Relaxed structures from a DFT study of Al at the coincidence interface of Cu(111) with β-Si3N4(0001)

They can include metastable forms and reference structures, such as a clean host or a free molecule. Learned potentials proposed many of the starting structures, and made any amorphous part.

A periodic cell (AlCu59N32Si24), relaxed in r2SCAN with the first 23 atoms held:
116
Lattice="7.5849 0 0 -3.7924 6.5687 0 0 0 25.8632" pbc="T T T"
N 2.398 0.211 22.353
N 6.218 1.977 22.353
Si 0.215 2.674 22.405
N 0.006 4.386 22.438
N 2.779 4.402 22.353
Si -1.581 5.061 22.405
Si 1.384 5.423 22.405
Si 2.376 1.151 23.797
Si 5.415 1.488 23.797
N 1.024 2.183 23.835
N 3.799 2.197 23.798
Si 3.604 3.951 23.797
N -2.411 4.607 23.835
N 1.406 6.37 23.835
Cu 0.073 2.855 25.473
Cu -1.353 5.094 25.473
Cu 1.299 5.21 25.473
Cu 3.699 0.677 25.832
Cu 5.165 2.87 25.832
Cu 2.532 3.043 25.832
Cu 1.276 0.68 25.851
Cu 6.373 0.77 25.851
Cu 3.747 5.14 25.851
Cu 0.021 4.391 1.666
Cu 5.066 0.001 1.948
Cu 1.281 2.213 1.948
Cu -2.492 4.389 1.942
Cu 0.018 0.012 2.005
Cu -1.199 2.22 1.962
Cu 3.813 2.201 1.978
Cu 2.511 4.418 1.968
Cu -1.248 6.534 1.968
Cu 0.033 1.485 4.027
Cu 2.553 1.47 4.011
Cu 5.096 1.479 4.008
Cu -1.215 3.682 3.971
Cu 1.272 3.675 3.976
Cu 3.819 3.674 4.004
Cu -2.496 5.85 4.022
Cu 0.033 5.833 3.98
Cu 2.548 5.86 4.027
Cu 3.835 0.743 6.053
Cu 1.298 0.75 6.075
Cu 6.361 0.753 6.079
Cu 0.037 2.948 6.073
Cu 2.557 2.946 6.051
Cu 5.104 2.953 6.051
Cu -1.224 5.13 6.064
Cu 1.3 5.128 6.071
Cu 3.832 5.135 6.067
Cu 2.571 0.033 8.128
Cu 5.113 0.029 8.128
Cu -1.226 2.21 8.14
Cu 1.308 2.204 8.12
Cu 3.843 2.22 8.09
Cu -2.489 4.422 8.124
Cu 0.045 4.411 8.116
Cu 2.59 4.408 8.128
Cu 0.041 0.023 8.153
Cu -1.204 3.704 10.137
Cu 1.309 3.675 10.129
Cu 0.02 1.503 10.224
Cu 2.603 1.509 10.173
Cu 5.087 1.481 10.202
Cu 3.871 3.679 10.196
Cu 2.564 5.832 10.249
Cu -2.437 5.915 10.229
Cu 0.064 5.854 10.152
Cu 3.814 0.649 12.238
Cu 6.274 0.619 12.241
Cu 5.208 2.996 12.218
Al 2.576 3.085 12.226
Cu 4.054 5.198 12.22
Cu 1.26 1.001 12.251
N 0.017 4.38 13.506
Si 0.268 2.646 13.646
N 2.702 4.388 13.626
Si -1.614 5.007 13.617
Si 1.347 5.52 13.603
N 2.445 0.153 13.658
N 6.237 2.04 13.659
N 3.781 2.202 14.965
Si 2.409 1.138 15.083
Si 5.387 1.533 15.074
N 1.024 2.171 15.146
Si 3.57 3.922 15.074
N -2.429 4.608 15.118
N 1.409 6.381 15.123
N -0.002 4.386 16.523
N 2.782 4.396 16.547
N 2.399 0.222 16.558
N 6.19 1.978 16.554
Si 0.193 2.67 16.57
Si -1.587 5.071 16.559
Si 1.383 5.418 16.558
Si 2.404 1.167 18.007
Si 5.374 1.512 18.006
N 1 2.178 18.021
N 3.789 2.198 17.984
Si 3.592 3.913 18.002
N -2.414 4.622 18.014
N 1.409 6.358 18.014
N 2.388 0.224 19.46
N 6.202 1.966 19.459
Si 0.199 2.672 19.477
N 0 4.386 19.47
N 2.788 4.401 19.457
Si -1.584 5.07 19.472
Si 1.385 5.416 19.473
Si 2.406 1.169 20.911
Si 5.379 1.507 20.912
N 1.007 2.184 20.925
N 3.795 2.197 20.928
Si 3.601 3.914 20.91
N -2.405 4.617 20.925
N 1.407 6.356 20.925

A periodic cell (AlCu59N32Si24), relaxed in r2SCAN with the first 23 atoms held:
116
Lattice="7.5849 0 0 -3.7924 6.5687 0 0 0 25.8632" pbc="T T T"
N 2.398 0.211 22.353
N 6.218 1.977 22.353
Si 0.215 2.674 22.405
N 0.006 4.386 22.438
N 2.779 4.402 22.353
Si -1.581 5.061 22.405
Si 1.384 5.423 22.405
Si 2.376 1.151 23.797
Si 5.415 1.488 23.797
N 1.024 2.183 23.835
N 3.799 2.197 23.798
Si 3.604 3.951 23.797
N -2.411 4.607 23.835
N 1.406 6.37 23.835
Cu 0.073 2.855 25.473
Cu -1.353 5.094 25.473
Cu 1.299 5.21 25.473
Cu 3.699 0.677 25.832
Cu 5.165 2.87 25.832
Cu 2.532 3.043 25.832
Cu 1.276 0.68 25.851
Cu 6.373 0.77 25.851
Cu 3.747 5.14 25.851
Cu 0.013 4.389 1.664
Cu 1.273 2.212 1.947
Cu -2.501 4.385 1.945
Cu 1.266 6.565 1.946
Cu 0.012 0.009 2.004
Cu -1.208 2.219 1.966
Cu 3.805 2.2 1.98
Cu 2.504 4.416 1.966
Cu -1.256 6.531 1.967
Cu 0.018 1.481 4.023
Cu 2.538 1.467 4.007
Cu 5.079 1.472 4.008
Cu -1.232 3.679 3.977
Cu 1.256 3.674 3.973
Cu 3.804 3.671 4.009
Cu -2.512 5.846 4.024
Cu 0.016 5.83 3.98
Cu 2.532 5.854 4.025
Cu 2.532 2.939 6.048
Cu 3.809 0.739 6.056
Cu 6.339 0.748 6.074
Cu 1.278 0.75 6.068
Cu 0.014 2.942 6.073
Cu 5.081 2.944 6.053
Cu -1.246 5.128 6.074
Cu 1.274 5.125 6.072
Cu 3.809 5.13 6.072
Cu 0.027 0.027 8.135
Cu 2.535 0.037 8.139
Cu 5.082 0.031 8.121
Cu -1.255 2.201 8.143
Cu 1.28 2.204 8.126
Cu 3.807 2.216 8.095
Cu -2.519 4.404 8.13
Cu 0.01 4.399 8.125
Cu 2.554 4.398 8.12
Cu 1.272 3.682 10.147
Cu 0.032 5.855 10.131
Cu 0.005 1.507 10.225
Cu 2.558 1.512 10.206
Cu 5.037 1.497 10.211
Cu -1.242 3.689 10.165
Cu 3.811 3.67 10.195
Cu 2.562 5.846 10.171
Cu -2.47 5.863 10.23
Cu 3.783 0.601 12.242
Al 6.248 0.735 12.224
Cu 1.213 0.906 12.229
Cu 2.434 3.02 12.236
Cu 5.116 3.044 12.236
Cu 3.916 5.153 12.228
N -0.03 4.378 13.513
N 2.402 0.15 13.642
N 6.251 1.996 13.641
Si 0.297 2.668 13.616
Si -1.668 4.998 13.608
N 2.683 4.424 13.655
Si 1.302 5.49 13.651
N 3.782 2.2 14.971
Si 2.406 1.14 15.068
Si 5.377 1.533 15.087
N 1.023 2.18 15.126
Si 3.553 3.922 15.07
N -2.439 4.596 15.126
N 1.378 6.386 15.148
N 2.387 0.224 16.547
N -0.006 4.387 16.527
N 6.196 1.977 16.552
Si 0.197 2.674 16.561
N 2.775 4.394 16.555
Si -1.593 5.07 16.556
Si 1.379 5.417 16.574
Si 2.404 1.166 18
Si 5.376 1.513 18.007
N 1.001 2.18 18.015
N 3.79 2.196 17.984
Si 3.591 3.912 18.003
N -2.415 4.621 18.016
N 1.408 6.361 18.025
N 2.387 0.224 19.457
N 6.205 1.967 19.459
Si 0.201 2.672 19.473
N 0.002 4.387 19.472
N 2.788 4.4 19.461
Si -1.584 5.07 19.471
Si 1.387 5.416 19.478
Si 2.406 1.169 20.909
Si 5.38 1.508 20.911
N 1.008 2.184 20.924
N 3.796 2.196 20.93
Si 3.602 3.913 20.91
N -2.404 4.617 20.925
N 1.408 6.357 20.928

A periodic cell (AlCu59N32Si24), relaxed in r2SCAN with the first 23 atoms held:
116
Lattice="7.5849 0 0 -3.7924 6.5687 0 0 0 25.8632" pbc="T T T"
N 2.398 0.211 22.353
N 6.218 1.977 22.353
Si 0.215 2.674 22.405
N 0.006 4.386 22.438
N 2.779 4.402 22.353
Si -1.581 5.061 22.405
Si 1.384 5.423 22.405
Si 2.376 1.151 23.797
Si 5.415 1.488 23.797
N 1.024 2.183 23.835
N 3.799 2.197 23.798
Si 3.604 3.951 23.797
N -2.411 4.607 23.835
N 1.406 6.37 23.835
Cu 0.073 2.855 25.473
Cu -1.353 5.094 25.473
Cu 1.299 5.21 25.473
Cu 3.699 0.677 25.832
Cu 5.165 2.87 25.832
Cu 2.532 3.043 25.832
Cu 1.276 0.68 25.851
Cu 6.373 0.77 25.851
Cu 3.747 5.14 25.851
Cu 0.004 4.386 1.669
Cu 1.263 2.209 1.945
Cu -2.51 4.381 1.947
Cu 1.258 6.564 1.948
Cu 0.004 0.007 2.008
Cu -1.217 2.214 1.968
Cu 3.796 2.196 1.982
Cu 2.495 4.415 1.966
Cu -1.263 6.528 1.966
Cu 0.001 1.476 4.03
Cu 2.518 1.462 4.012
Cu 5.061 1.468 4.014
Cu -1.251 3.672 3.982
Cu 1.24 3.667 3.975
Cu 3.784 3.667 4.011
Cu -2.526 5.839 4.021
Cu 0 5.825 3.985
Cu 2.515 5.851 4.029
Cu 1.249 0.737 6.076
Cu 3.783 0.732 6.062
Cu 6.313 0.741 6.081
Cu -0.011 2.937 6.076
Cu 2.511 2.933 6.058
Cu 5.053 2.936 6.06
Cu -1.274 5.12 6.073
Cu 1.251 5.115 6.076
Cu 3.784 5.126 6.071
Cu 2.504 0.019 8.145
Cu 5.052 0.017 8.132
Cu 1.253 2.191 8.125
Cu 3.783 2.2 8.11
Cu 6.301 2.186 8.145
Cu -0.02 4.398 8.124
Cu 2.529 4.392 8.143
Cu 5.033 4.396 8.125
Cu 7.571 0.006 8.155
Cu -0.034 1.468 10.229
Cu 2.533 1.481 10.211
Cu 5.021 1.467 10.217
Al 1.233 3.647 10.206
Cu 3.8 3.645 10.22
Cu -1.282 3.674 10.157
Cu -0.01 5.839 10.165
Cu 2.5 5.829 10.248
Cu -2.521 5.852 10.233
Cu 3.788 0.638 12.245
Cu 6.241 0.615 12.248
Cu 1.185 0.88 12.246
Cu 5.162 2.98 12.243
Cu 2.479 2.971 12.269
Cu 3.954 5.124 12.251
N 0.008 4.392 13.491
N 2.43 0.162 13.648
Si 0.281 2.663 13.621
Si -1.631 5.014 13.61
Si 1.367 5.496 13.617
N 6.247 2.04 13.653
N 2.715 4.404 13.657
N 3.796 2.2 14.983
Si 2.42 1.148 15.074
Si 5.396 1.534 15.075
N 1.033 2.182 15.124
Si 3.578 3.92 15.077
N -2.417 4.603 15.119
N 1.403 6.384 15.122
N 0.007 4.389 16.521
N 2.399 0.227 16.55
N 6.205 1.974 16.552
Si 0.204 2.674 16.559
N 2.791 4.399 16.553
Si -1.578 5.074 16.556
Si 1.392 5.419 16.557
Si 2.412 1.169 18.003
Si 5.383 1.513 18.003
N 1.009 2.182 18.014
N 3.798 2.199 17.987
Si 3.601 3.915 18.003
N -2.405 4.622 18.012
N 1.414 6.36 18.014
N 2.391 0.225 19.457
N 6.21 1.966 19.459
Si 0.206 2.673 19.472
N 0.006 4.387 19.47
N 2.794 4.403 19.458
Si -1.578 5.072 19.471
Si 1.391 5.418 19.471
Si 2.409 1.17 20.909
Si 5.382 1.507 20.91
N 1.01 2.186 20.924
N 3.798 2.197 20.93
Si 3.604 3.914 20.909
N -2.402 4.618 20.924
N 1.41 6.357 20.925

A periodic cell (AlCu59N32Si24), relaxed in r2SCAN with the first 23 atoms held:
116
Lattice="7.5849 0 0 -3.7924 6.5687 0 0 0 25.8632" pbc="T T T"
N 2.398 0.211 22.353
N 6.218 1.977 22.353
Si 0.215 2.674 22.405
N 0.006 4.386 22.438
N 2.779 4.402 22.353
Si -1.581 5.061 22.405
Si 1.384 5.423 22.405
Si 2.376 1.151 23.797
Si 5.415 1.488 23.797
N 1.024 2.183 23.835
N 3.799 2.197 23.798
Si 3.604 3.951 23.797
N -2.411 4.607 23.835
N 1.406 6.37 23.835
Cu 0.073 2.855 25.473
Cu -1.353 5.094 25.473
Cu 1.299 5.21 25.473
Cu 3.699 0.677 25.832
Cu 5.165 2.87 25.832
Cu 2.532 3.043 25.832
Cu 1.276 0.68 25.851
Cu 6.373 0.77 25.851
Cu 3.747 5.14 25.851
Cu 0.008 4.386 1.665
Cu 1.266 2.209 1.946
Cu -2.506 4.383 1.945
Cu 1.261 6.565 1.949
Cu 0.006 0.007 2.007
Cu -1.215 2.214 1.968
Cu 3.8 2.197 1.98
Cu 2.499 4.415 1.968
Cu -1.262 6.529 1.968
Cu 0.006 1.477 4.028
Cu 2.525 1.463 4.01
Cu 5.067 1.469 4.014
Cu -1.244 3.673 3.974
Cu 1.244 3.668 3.974
Cu 3.791 3.668 4.009
Cu -2.524 5.84 4.027
Cu 0.005 5.824 3.98
Cu 2.521 5.852 4.031
Cu 1.256 0.741 6.074
Cu 3.792 0.73 6.054
Cu 6.32 0.743 6.085
Cu -0.007 2.939 6.073
Cu 2.516 2.937 6.053
Cu 5.062 2.941 6.055
Cu -1.263 5.117 6.069
Cu 1.258 5.116 6.078
Cu 3.789 5.125 6.082
Cu 2.513 0.015 8.13
Cu 5.063 0.015 8.134
Cu 1.25 2.2 8.118
Cu 3.794 2.204 8.094
Cu 6.31 2.192 8.149
Cu -2.537 4.399 8.128
Cu -0.009 4.397 8.132
Cu 2.537 4.398 8.149
Cu -0.007 0.013 8.163
Cu -0.026 1.492 10.245
Al 2.527 1.5 10.203
Cu 5.036 1.469 10.219
Cu -1.263 3.675 10.156
Cu 1.242 3.678 10.156
Cu 3.815 3.659 10.213
Cu -2.505 5.849 10.248
Cu 0.007 5.84 10.165
Cu 2.513 5.834 10.249
Cu 2.439 3.001 12.245
Cu 5.157 2.985 12.246
Cu 3.785 0.636 12.259
Cu 6.241 0.611 12.253
Cu 1.196 0.872 12.256
Cu 3.948 5.122 12.252
N 0.007 4.388 13.493
Si 0.281 2.66 13.619
Si -1.63 5.006 13.617
Si 1.364 5.494 13.618
N 2.429 0.153 13.66
N 6.244 2.042 13.654
N 2.714 4.404 13.656
N 3.795 2.197 14.986
Si 2.418 1.147 15.079
Si 5.394 1.532 15.077
N 1.031 2.18 15.124
Si 3.575 3.916 15.077
N -2.42 4.598 15.123
N 1.402 6.382 15.125
N 0.005 4.388 16.522
N 2.396 0.225 16.554
N 6.204 1.973 16.553
Si 0.202 2.672 16.559
N 2.789 4.396 16.553
Si -1.58 5.072 16.559
Si 1.391 5.418 16.559
Si 2.41 1.168 18.005
Si 5.382 1.512 18.004
N 1.008 2.182 18.015
N 3.797 2.197 17.989
Si 3.599 3.913 18.004
N -2.406 4.62 18.015
N 1.413 6.359 18.015
N 2.39 0.225 19.459
N 6.209 1.965 19.459
Si 0.205 2.672 19.472
N 0.005 4.387 19.471
N 2.793 4.402 19.459
Si -1.579 5.071 19.472
Si 1.39 5.417 19.472
Si 2.408 1.17 20.91
Si 5.382 1.507 20.91
N 1.01 2.186 20.925
N 3.798 2.197 20.931
Si 3.604 3.914 20.91
N -2.402 4.617 20.925
N 1.409 6.356 20.925

A periodic cell (AlCu59N32Si24), relaxed in r2SCAN with the first 23 atoms held:
116
Lattice="7.5849 0 0 -3.7924 6.5687 0 0 0 25.8632" pbc="T T T"
N 2.398 0.211 22.353
N 6.218 1.977 22.353
Si 0.215 2.674 22.405
N 0.006 4.386 22.438
N 2.779 4.402 22.353
Si -1.581 5.061 22.405
Si 1.384 5.423 22.405
Si 2.376 1.151 23.797
Si 5.415 1.488 23.797
N 1.024 2.183 23.835
N 3.799 2.197 23.798
Si 3.604 3.951 23.797
N -2.411 4.607 23.835
N 1.406 6.37 23.835
Cu 0.073 2.855 25.473
Cu -1.353 5.094 25.473
Cu 1.299 5.21 25.473
Cu 3.699 0.677 25.832
Cu 5.165 2.87 25.832
Cu 2.532 3.043 25.832
Cu 1.276 0.68 25.851
Cu 6.373 0.77 25.851
Cu 3.747 5.14 25.851
Cu 0 4.384 1.667
Cu 1.26 2.209 1.946
Cu -2.514 4.38 1.949
Cu 1.255 6.562 1.947
Cu 0.001 0.005 2.006
Cu -1.223 2.214 1.97
Cu 3.792 2.196 1.981
Cu 2.491 4.413 1.967
Cu -1.268 6.526 1.966
Cu -0.008 1.474 4.025
Cu 2.512 1.459 4.009
Cu 5.052 1.464 4.012
Cu -1.26 3.669 3.986
Cu 1.231 3.665 3.975
Cu 3.777 3.663 4.013
Cu -2.535 5.837 4.026
Cu -0.008 5.822 3.979
Cu 2.508 5.847 4.028
Cu 1.236 0.738 6.07
Cu 3.772 0.728 6.059
Cu 6.301 0.737 6.078
Cu -0.025 2.932 6.077
Cu 2.496 2.929 6.054
Cu 5.042 2.932 6.062
Cu -1.281 5.117 6.077
Cu 1.239 5.113 6.076
Cu 3.773 5.12 6.077
Cu 2.481 0.022 8.137
Cu 5.03 0.015 8.127
Cu 1.233 2.188 8.122
Cu 3.762 2.199 8.105
Cu -0.035 4.385 8.135
Cu 2.514 4.38 8.135
Cu 5.025 4.39 8.132
Cu 7.555 0.01 8.154
Cu 6.288 2.189 8.153
Cu -0.052 5.843 10.148
Cu -0.041 1.495 10.242
Cu 2.498 1.494 10.2
Cu 4.996 1.476 10.215
Cu 1.204 3.647 10.16
Cu 3.772 3.639 10.217
Cu -1.301 3.675 10.172
Cu -2.539 5.852 10.237
Al 2.465 5.822 10.268
Cu 3.77 0.655 12.239
Cu 1.182 0.882 12.246
Cu 2.422 2.995 12.241
Cu 6.226 0.618 12.262
Cu 5.146 2.975 12.254
Cu 3.947 5.107 12.264
N 0.011 4.401 13.487
N 2.426 0.166 13.649
Si 0.287 2.671 13.618
Si -1.628 5.017 13.615
Si 1.374 5.495 13.627
N 6.252 2.047 13.659
N 2.712 4.393 13.664
N 3.802 2.198 14.991
Si 2.422 1.151 15.075
Si 5.402 1.536 15.081
N 1.036 2.188 15.123
Si 3.582 3.915 15.081
N -2.415 4.604 15.124
N 1.409 6.386 15.127
N 0.009 4.391 16.523
N 2.4 0.229 16.552
N 6.21 1.976 16.557
Si 0.208 2.676 16.56
N 2.794 4.398 16.556
Si -1.576 5.076 16.559
Si 1.396 5.419 16.561
Si 2.414 1.17 18.004
Si 5.386 1.514 18.006
N 1.012 2.185 18.016
N 3.801 2.199 17.991
Si 3.603 3.915 18.006
N -2.403 4.623 18.015
N 1.417 6.361 18.017
N 2.393 0.226 19.459
N 6.212 1.966 19.461
Si 0.207 2.674 19.473
N 0.008 4.388 19.472
N 2.796 4.403 19.46
Si -1.576 5.072 19.472
Si 1.393 5.418 19.473
Si 2.409 1.171 20.91
Si 5.383 1.507 20.91
N 1.011 2.186 20.926
N 3.799 2.197 20.931
Si 3.605 3.914 20.91
N -2.401 4.618 20.925
N 1.411 6.357 20.926

A periodic cell (AlCu60N32Si24), relaxed in r2SCAN with the first 23 atoms held:
117
Lattice="7.5849 0 0 -3.7924 6.5687 0 0 0 25.8632" pbc="T T T"
N 2.398 0.211 22.353
N 6.218 1.977 22.353
Si 0.215 2.674 22.405
N 0.006 4.386 22.438
N 2.779 4.402 22.353
Si -1.581 5.061 22.405
Si 1.384 5.423 22.405
Si 2.376 1.151 23.797
Si 5.415 1.488 23.797
N 1.024 2.183 23.835
N 3.799 2.197 23.798
Si 3.604 3.951 23.797
N -2.411 4.607 23.835
N 1.406 6.37 23.835
Cu 0.073 2.855 25.473
Cu -1.353 5.094 25.473
Cu 1.299 5.21 25.473
Cu 3.699 0.677 25.832
Cu 5.165 2.87 25.832
Cu 2.532 3.043 25.832
Cu 1.276 0.68 25.851
Cu 6.373 0.77 25.851
Cu 3.747 5.14 25.851
Cu 0.006 4.386 1.653
Cu -1.209 2.217 1.943
Cu 1.268 2.211 1.923
Cu -2.507 4.382 1.923
Cu 2.494 4.418 1.942
Cu -1.264 6.525 1.942
Cu 1.26 6.566 1.924
Cu 0.007 0.007 1.984
Cu 3.799 2.196 1.962
Cu -1.245 3.671 3.933
Cu 1.248 3.667 3.93
Cu 0.006 5.827 3.933
Cu 0.009 1.474 3.979
Cu 2.527 1.461 3.972
Cu 5.069 1.469 3.974
Cu 3.79 3.667 3.972
Cu -2.524 5.84 3.978
Cu 2.523 5.852 3.978
Cu 1.252 0.735 6.014
Cu 3.794 0.736 6.005
Cu 6.332 0.735 6.015
Cu 0 2.929 5.99
Cu 2.523 2.932 6.005
Cu 5.06 2.935 6.005
Cu -1.267 5.121 5.989
Cu 1.266 5.122 5.991
Cu 3.792 5.135 6.014
Cu 2.493 0.022 8.038
Cu 5.085 0.022 8.038
Cu 1.255 2.173 8.034
Cu 6.326 2.17 8.044
Cu -0.004 4.393 7.979
Cu 2.549 4.415 8.04
Cu 5.032 4.413 8.034
Cu -0.003 0.014 8.138
Cu 3.791 2.202 8.067
Cu -1.331 3.633 9.947
Cu 1.316 3.629 9.944
Cu -0.006 5.923 9.944
Cu -0.026 1.498 10.231
Cu 2.529 1.488 10.159
Cu 5.035 1.476 10.164
Cu 3.794 3.651 10.161
Cu 2.51 5.825 10.231
Cu -2.506 5.861 10.227
Al -0.002 4.396 11.67
Cu 3.765 0.543 12.166
Cu 6.227 0.62 12.245
Cu 1.201 0.885 12.244
Cu 5.247 3.015 12.168
Cu 2.362 3.058 12.165
Cu 3.946 5.109 12.245
N 0.004 4.394 13.543
N 2.43 0.169 13.682
N 6.24 2.04 13.684
Si 0.297 2.576 13.682
N 2.716 4.397 13.684
Si -1.719 5.047 13.681
Si 1.434 5.554 13.682
N 3.797 2.2 15.027
Si 2.437 1.142 15.107
Si 5.393 1.554 15.108
Si 3.559 3.906 15.107
N 1.043 2.169 15.179
N -2.441 4.602 15.178
N 1.411 6.402 15.179
N 0.004 4.39 16.531
N 2.408 0.221 16.581
N 6.205 1.988 16.582
Si 0.205 2.675 16.596
N 2.777 4.392 16.582
Si -1.581 5.074 16.595
Si 1.389 5.42 16.596
Si 2.414 1.168 18.026
Si 5.382 1.517 18.026
N 1.012 2.182 18.04
N 3.797 2.199 18.009
Si 3.596 3.912 18.026
N -2.41 4.62 18.039
N 1.413 6.364 18.04
N 2.393 0.223 19.473
N 6.211 1.969 19.474
Si 0.205 2.674 19.49
N 0.005 4.388 19.479
N 2.79 4.403 19.474
Si -1.579 5.071 19.489
Si 1.389 5.418 19.489
Si 2.41 1.171 20.919
Si 5.38 1.508 20.919
N 1.013 2.186 20.933
N 3.798 2.197 20.936
Si 3.604 3.912 20.919
N -2.404 4.614 20.932
N 1.407 6.36 20.933

A slab (AlCu59N32Si24), relaxed in r2SCAN with the first 23 atoms held:
116
Lattice="7.5849 0 0 -3.7924 6.5687 0 0 0 37.65" pbc="T T F"
N 2.398 0.211 15.464
N 6.218 1.977 15.464
Si 0.215 2.674 15.516
N 0.006 4.386 15.549
N 2.779 4.402 15.464
Si -1.581 5.061 15.516
Si 1.384 5.423 15.516
Si 2.376 1.151 16.909
Si 5.415 1.488 16.909
N 1.024 2.183 16.947
N 3.798 2.197 16.91
Si 3.604 3.951 16.909
N -2.411 4.607 16.947
N 1.406 6.37 16.947
Cu 0.073 2.856 18.585
Cu -1.353 5.094 18.585
Cu 1.298 5.21 18.585
Cu 3.698 0.677 18.944
Cu 5.165 2.87 18.944
Cu 2.532 3.043 18.944
Cu 1.276 0.68 18.962
Cu 6.373 0.77 18.962
Cu 3.747 5.14 18.962
N 0.006 4.387 6.497
N 2.366 0.26 6.712
N 6.191 1.925 6.712
N 2.837 4.405 6.712
Si -0.025 2.71 6.967
Si 1.473 5.198 6.967
Si -1.43 5.252 6.966
Si 2.403 1.184 8.116
Si 5.373 1.495 8.116
Si 3.619 3.911 8.116
N 3.798 2.197 8.157
N 1.031 2.27 8.218
N -2.34 4.557 8.218
N 1.326 6.333 8.218
N 2.35 0.248 9.64
N 6.21 1.916 9.64
N 0.006 4.386 9.645
N 2.835 4.426 9.64
Si 0.184 2.659 9.695
Si -1.579 5.096 9.695
Si 1.412 5.404 9.695
Si 2.412 1.171 11.1
Si 5.38 1.509 11.101
N 1.013 2.193 11.132
N 3.798 2.197 11.111
Si 3.603 3.911 11.1
N -2.397 4.611 11.131
N 1.402 6.355 11.132
N 2.387 0.226 12.563
N 6.211 1.96 12.563
Si 0.203 2.672 12.588
N 0.006 4.386 12.589
N 2.797 4.404 12.563
Si -1.577 5.073 12.588
Si 1.392 5.414 12.588
Si 2.409 1.169 14.017
Si 5.383 1.508 14.017
N 1.01 2.185 14.038
N 3.798 2.197 14.043
Si 3.603 3.913 14.017
N -2.403 4.617 14.037
N 1.41 6.357 14.038
Cu 0.005 4.384 20.652
Cu -1.216 2.212 20.94
Cu 1.266 2.206 20.926
Cu -2.511 4.381 20.927
Cu 2.494 4.413 20.938
Cu -1.267 6.524 20.939
Cu 1.26 6.565 20.926
Cu 0.004 0.006 20.982
Cu 3.797 2.194 20.959
Cu 0.001 1.473 23.007
Cu 2.521 1.452 22.985
Cu 5.066 1.466 22.991
Cu -1.251 3.664 22.96
Cu 1.244 3.664 22.953
Cu 3.784 3.665 22.985
Cu -2.529 5.839 23.008
Cu -0.001 5.826 22.959
Cu 2.519 5.844 23.006
Cu 3.788 0.731 25.036
Cu -0.005 2.933 25.05
Cu 2.514 2.923 25.024
Cu 5.05 2.932 25.036
Cu 1.249 5.111 25.049
Cu 1.252 0.736 25.064
Cu 6.317 0.73 25.064
Cu -1.27 5.111 25.052
Cu 3.787 5.118 25.063
Cu 2.521 0.006 27.107
Cu 7.575 0.002 27.144
Cu 1.254 2.199 27.106
Cu 3.777 2.194 27.099
Cu 6.311 2.2 27.096
Cu -0.016 4.385 27.134
Cu 2.515 4.378 27.095
Cu 5.047 4.381 27.116
Cu 1.25 6.567 27.106
Cu 2.493 1.456 29.148
Cu 5.062 1.451 29.135
Cu 3.774 3.671 29.147
Cu -0.019 1.504 29.179
Cu -1.269 3.659 29.206
Cu 1.232 3.663 29.185
Cu -2.506 5.824 29.184
Cu -0.014 5.83 29.207
Cu 2.479 5.817 29.178
Cu 2.525 2.915 31.136
Cu 4.984 2.895 31.15
Cu 1.24 0.726 31.154
Al 6.297 0.719 31.245
Cu 3.761 0.789 31.151
Cu 3.783 5.116 31.156
